Relaxed structures: P63mc BeO(10-10) on I4/mmm BaO2(001)

6 cells of BeO(10-10) on 5 of BaO2(001), with [1-210] along [110]; the film is strained by +2.3% and −0.3% in the plane and −0.3% along its normal. The learned potential PET-MAD placed the film on the substrate, for up to three pairs of terminations. DFT then relaxed up to 6 Å on each side of the interface, with the rest of the substrate held and the rest of the film rigid, and the same atoms of each slab alone.

The interface (30 Ba, 84 Be and 144 O atoms), relaxed in r2SCAN+rVV10:
258
Lattice="3.7904 3.7904 0 -11.3711 7.5807 0 0 0 50.4" pbc="T T F"
O -3.794 3.781 7.546
O -0.004 3.781 7.546
O -7.584 7.572 7.546
O -3.794 7.572 7.546
O -7.585 11.362 7.546
Ba -1.901 1.881 8.305
Ba -5.691 5.672 8.305
Ba -1.901 5.672 8.305
Ba -9.481 9.462 8.305
Ba -5.691 9.462 8.305
O -3.797 3.783 9.04
O -0.006 3.783 9.04
O 3.784 3.783 9.04
O -7.587 7.573 9.04
O -3.797 7.573 9.04
O -1.898 1.896 10.943
O 1.892 1.897 10.943
O -5.688 5.687 10.943
O -1.898 5.687 10.943
O -5.688 9.477 10.943
Ba -3.794 3.784 11.685
Ba -0.003 3.784 11.685
Ba -7.584 7.574 11.685
Ba -3.794 7.574 11.685
Ba -7.584 11.365 11.685
O -1.895 1.895 12.422
O 1.895 1.895 12.422
O -5.686 5.686 12.422
O -1.895 5.686 12.422
O -5.686 9.476 12.422
O 0 0 14.338
O -3.79 3.79 14.338
O 0 3.79 14.338
O -7.581 7.581 14.338
O -3.79 7.581 14.338
Ba -1.895 1.895 15.083
Ba 1.895 1.895 15.083
Ba -5.686 5.686 15.083
Ba -1.895 5.686 15.083
Ba -5.686 9.476 15.083
O 0 0 15.828
O -3.79 3.79 15.828
O 0 3.79 15.828
O -7.581 7.581 15.828
O -3.79 7.581 15.828
O -1.895 1.895 17.745
O 1.895 1.895 17.745
O -5.686 5.686 17.745
O -1.895 5.686 17.745
O -5.686 9.476 17.745
Ba 0 0 18.49
Ba -3.79 3.79 18.49
Ba 0 3.79 18.49
Ba -7.581 7.581 18.49
Ba -3.79 7.581 18.49
O -1.895 1.895 19.235
O 1.895 1.895 19.235
O -5.686 5.686 19.235
O -1.895 5.686 19.235
O -5.686 9.476 19.235
O 0 0 21.151
O -3.79 3.79 21.151
O 0 3.79 21.151
O -7.581 7.581 21.151
O -3.79 7.581 21.151
Ba -1.882 1.883 21.825
Ba 1.893 1.895 21.905
Ba -5.676 5.675 21.891
Ba -1.914 5.706 21.927
Ba -5.69 9.48 21.881
O -0.018 0.017 22.632
O -3.719 3.726 22.636
O -0.027 3.817 22.64
O -7.575 7.578 22.632
O -3.827 7.618 22.629
O 1.837 1.959 24.41
O -5.65 5.653 24.442
O -1.943 5.757 24.53
O -5.681 9.509 24.713
O -1.88 2.011 25.319
Ba -7.562 7.588 25.261
Ba -3.816 7.624 25.319
Ba -3.841 3.865 25.359
Ba 0.031 3.855 25.366
Ba -11.299 7.539 25.357
O -5.696 5.714 25.924
O -9.456 9.441 25.885
O -1.926 5.74 26.015
O -5.664 9.414 26.21
O -1.718 1.262 26.591
Be -1.736 1.872 28.12
O -2.804 3.032 28.21
O -10.963 7.381 28.216
O -3.986 7.995 28.243
O -0.816 4.833 28.288
Be -6.088 10.087 28.298
O -5.915 6.139 28.352
O -9.05 9.27 28.35
Be -4.86 5.083 28.522
Be -2.927 6.938 28.494
Be 0.226 3.781 28.584
Be -8.007 8.229 28.575
Be 0.928 1.161 28.887
O -0.272 2.341 28.91
Be 2.846 3.072 28.913
Be -2.198 4.306 28.901
Be -7.268 5.578 28.915
Be -0.292 6.213 28.906
O -8.463 6.764 28.927
Be -5.359 7.49 28.922
O -6.546 8.681 28.944
O -5.296 3.625 28.958
O 1.656 4.258 28.978
O -3.403 5.519 28.963
Be -0.666 2.733 30.538
O -1.826 3.931 30.541
O 0.076 5.837 30.544
Be -5.704 4.024 30.592
Be 1.27 4.666 30.554
O -6.882 5.192 30.559
Be -3.804 5.924 30.592
O -4.973 7.101 30.562
Be -8.885 7.178 30.569
O -10.046 8.35 30.551
Be -6.957 9.1 30.573
O -8.131 10.258 30.558
Be -0.003 0.22 31.304
O -1.192 1.41 31.314
Be 1.889 2.115 31.292
O 0.693 3.306 31.291
Be -3.152 3.371 31.297
O -4.354 4.574 31.308
Be -1.25 5.259 31.294
Be -6.321 6.539 31.299
O -2.453 6.463 31.309
O -7.516 7.732 31.29
Be -4.422 8.431 31.31
O -5.611 9.623 31.31
Be -1.587 1.808 32.861
O -2.775 2.991 32.858
Be 0.308 3.704 32.861
O -0.88 4.886 32.858
Be -4.746 4.967 32.861
O -5.933 6.149 32.858
Be -2.851 6.862 32.861
O -10.987 7.413 32.858
O -4.038 8.044 32.858
Be -7.905 8.126 32.861
O -9.092 9.308 32.858
Be -6.009 10.021 32.861
Be 0.938 1.175 33.632
O -0.246 2.361 33.635
Be 2.833 3.07 33.632
O -5.3 3.624 33.635
Be -2.22 4.334 33.632
O 1.649 4.256 33.635
O -3.405 5.519 33.635
Be -7.274 5.597 33.632
Be -0.325 6.229 33.632
O -8.459 6.783 33.635
Be -5.379 7.492 33.632
O -6.564 8.678 33.635
Be -0.64 2.756 35.183
O -1.827 3.938 35.18
Be -5.694 4.019 35.183
Be 1.255 4.651 35.183
O -6.881 5.202 35.18
O 0.068 5.833 35.18
Be -3.799 5.915 35.183
O -4.986 7.097 35.18
Be -8.852 7.178 35.183
O -10.04 8.36 35.18
Be -6.957 9.073 35.183
O -8.145 10.255 35.18
Be -0.009 0.228 35.954
O -1.194 1.413 35.957
Be 1.886 2.123 35.954
O 0.701 3.308 35.957
Be -3.168 3.386 35.954
O -4.353 4.572 35.957
Be -1.273 5.281 35.954
Be -6.327 6.545 35.954
O -2.458 6.467 35.957
O -7.511 7.73 35.957
Be -4.431 8.44 35.954
O -5.616 9.626 35.957
Be -1.587 1.808 37.506
O -2.775 2.991 37.503
Be 0.308 3.704 37.506
O -0.88 4.886 37.503
Be -4.746 4.967 37.506
O -5.933 6.149 37.503
Be -2.851 6.862 37.506
O -10.987 7.413 37.503
O -4.038 8.044 37.503
Be -7.905 8.126 37.506
O -9.092 9.308 37.503
Be -6.009 10.021 37.506
Be 0.938 1.175 38.277
O -0.246 2.361 38.28
Be 2.833 3.07 38.277
O -5.3 3.624 38.28
Be -2.22 4.334 38.277
O 1.649 4.256 38.28
O -3.405 5.519 38.28
Be -7.274 5.597 38.277
Be -0.325 6.229 38.277
O -8.459 6.783 38.28
Be -5.379 7.492 38.277
O -6.564 8.678 38.28
Be -0.632 2.744 39.834
O -1.825 3.938 39.83
Be -5.686 4.008 39.834
Be 1.263 4.639 39.834
O -6.879 5.201 39.83
O 0.07 5.833 39.83
Be -3.791 5.903 39.834
O -4.984 7.097 39.83
Be -8.844 7.166 39.834
O -10.037 8.36 39.83
Be -6.949 9.061 39.834
O -8.142 10.255 39.83
Be -0.02 0.238 40.552
O -1.192 1.408 40.579
Be 1.875 2.134 40.552
O 0.703 3.304 40.579
Be -3.179 3.397 40.552
O -4.35 4.567 40.579
Be -1.284 5.292 40.552
O -2.455 6.462 40.579
Be -6.338 6.555 40.552
O -7.509 7.726 40.579
Be -4.442 8.451 40.552
O -5.614 9.621 40.579
Be -1.575 1.793 42.236
O -2.774 2.99 42.182
Be 0.32 3.688 42.236
O -0.879 4.885 42.182
Be -4.733 4.952 42.236
O -5.932 6.148 42.182
Be -2.838 6.847 42.236
O -10.986 7.412 42.182
O -4.037 8.044 42.182
Be -7.892 8.11 42.236
O -9.091 9.307 42.182
Be -5.997 10.005 42.236
Be 0.832 1.279 42.642
Be 2.728 3.174 42.642
Be -2.326 4.438 42.642
Be -7.38 5.701 42.642
Be -0.431 6.333 42.642
Be -5.485 7.596 42.642
O -0.221 2.335 42.857
O -5.275 3.598 42.857
O 1.674 4.23 42.857
O -3.38 5.493 42.857
O -8.434 6.757 42.857
O -6.539 8.652 42.857

The strained slab of P63mc BeO(10-10) alone (84 Be and 84 O atoms), relaxed in r2SCAN+rVV10:
168
Lattice="3.7904 3.7904 0 -11.3711 7.5807 0 0 0 28" pbc="T T F"
O -2.751 2.981 6.701
O -0.856 4.876 6.702
O -5.909 6.139 6.701
O -10.963 7.403 6.701
O -4.014 8.035 6.701
O -9.068 9.298 6.701
Be -1.697 1.927 6.908
Be 0.198 3.823 6.908
Be -4.856 5.086 6.908
Be -2.961 6.981 6.907
Be -8.014 8.245 6.908
Be -6.119 10.14 6.908
Be 0.949 1.177 7.315
Be 2.844 3.072 7.315
Be -2.21 4.335 7.315
Be -7.264 5.599 7.315
Be -0.315 6.231 7.315
Be -5.369 7.494 7.315
O -0.251 2.376 7.374
O -5.305 3.64 7.374
O 1.645 4.271 7.374
O -3.409 5.535 7.374
O -8.463 6.798 7.374
O -6.568 8.693 7.374
Be -0.653 2.779 9.008
O -1.825 3.95 8.983
Be -5.707 4.042 9.008
Be 1.242 4.674 9.008
O -6.878 5.213 8.983
O 0.07 5.845 8.983
Be -3.811 5.937 9.008
O -4.983 7.108 8.983
Be -8.865 7.201 9.008
O -10.037 8.372 8.984
Be -6.97 9.096 9.008
O -8.142 10.267 8.984
Be 0 0.23 9.728
O -1.196 1.427 9.736
Be 1.895 2.125 9.728
O 0.699 3.322 9.736
Be -3.158 3.388 9.728
O -4.355 4.586 9.736
Be -1.263 5.283 9.728
Be -6.317 6.547 9.728
O -2.46 6.481 9.736
O -7.513 7.744 9.736
Be -4.422 8.442 9.728
O -5.618 9.64 9.736
Be -1.59 1.823 11.292
O -2.777 3.005 11.289
Be 0.306 3.718 11.292
O -0.882 4.9 11.289
Be -4.748 4.981 11.292
O -5.936 6.164 11.289
Be -2.853 6.876 11.292
O -10.989 7.427 11.289
Be -7.907 8.14 11.292
O -4.04 8.059 11.289
O -9.094 9.322 11.289
Be -6.012 10.035 11.292
Be 0.936 1.189 12.064
O -0.249 2.375 12.066
Be 2.831 3.085 12.064
O -5.302 3.638 12.066
Be -2.222 4.348 12.064
O 1.647 4.27 12.066
O -3.407 5.534 12.066
Be -7.276 5.612 12.064
Be -0.327 6.243 12.064
O -8.461 6.797 12.066
Be -5.381 7.507 12.064
O -6.566 8.692 12.066
Be -0.642 2.77 13.615
Be -5.696 4.034 13.615
O -1.829 3.952 13.612
Be 1.253 4.665 13.615
O -6.883 5.216 13.612
O 0.066 5.848 13.612
Be -3.801 5.929 13.615
O -4.988 7.111 13.612
Be -8.854 7.192 13.615
O -10.042 8.375 13.612
Be -6.959 9.088 13.615
O -8.147 10.27 13.612
Be -0.011 0.242 14.386
O -1.196 1.427 14.389
Be 1.884 2.137 14.386
O 0.699 3.322 14.389
Be -3.17 3.401 14.386
O -4.355 4.586 14.389
Be -1.275 5.296 14.386
O -2.46 6.481 14.389
Be -6.329 6.559 14.386
O -7.513 7.745 14.389
Be -4.433 8.454 14.386
O -5.618 9.64 14.389
Be -1.59 1.823 15.937
O -2.777 3.005 15.934
Be 0.306 3.718 15.937
O -0.882 4.9 15.934
Be -4.748 4.981 15.937
O -5.936 6.164 15.934
Be -2.853 6.876 15.937
O -10.989 7.427 15.934
Be -7.907 8.14 15.937
O -4.04 8.059 15.934
O -9.094 9.322 15.934
Be -6.012 10.035 15.937
Be 0.936 1.189 16.708
O -0.249 2.375 16.711
Be 2.831 3.085 16.708
O -5.302 3.638 16.711
Be -2.222 4.348 16.708
O 1.647 4.27 16.711
O -3.407 5.534 16.711
Be -7.276 5.612 16.708
Be -0.327 6.243 16.708
O -8.461 6.797 16.711
Be -5.381 7.507 16.708
O -6.566 8.692 16.711
Be -0.634 2.758 18.265
Be -5.688 4.022 18.265
O -1.827 3.952 18.261
Be 1.261 4.654 18.265
O -6.881 5.216 18.261
O 0.068 5.847 18.261
Be -3.793 5.917 18.265
O -4.986 7.111 18.261
Be -8.847 7.18 18.265
O -10.04 8.374 18.261
Be -6.951 9.076 18.265
O -8.144 10.27 18.261
Be -0.022 0.253 18.983
O -1.194 1.423 19.011
Be 1.873 2.148 18.983
O 0.701 3.318 19.011
Be -3.181 3.411 18.983
O -4.352 4.581 19.011
Be -1.286 5.306 18.983
O -2.457 6.476 19.011
Be -6.34 6.57 18.983
O -7.511 7.74 19.011
Be -4.445 8.465 18.983
O -5.616 9.635 19.011
O -2.776 3.004 20.614
O -0.881 4.899 20.614
O -5.934 6.163 20.614
O -10.988 7.426 20.614
O -4.039 8.058 20.614
O -9.093 9.321 20.614
Be -1.577 1.807 20.668
Be 0.318 3.703 20.668
Be -4.736 4.966 20.668
Be -2.84 6.861 20.668
Be -7.894 8.124 20.668
Be -5.999 10.02 20.668
Be 0.83 1.294 21.073
Be 2.725 3.189 21.073
Be -2.328 4.452 21.073
Be -7.382 5.716 21.073
Be -0.433 6.347 21.073
Be -5.487 7.611 21.073
O -0.223 2.349 21.288
O -5.277 3.612 21.288
O 1.672 4.244 21.288
O -3.382 5.508 21.288
O -8.436 6.771 21.288
O -6.541 8.666 21.288
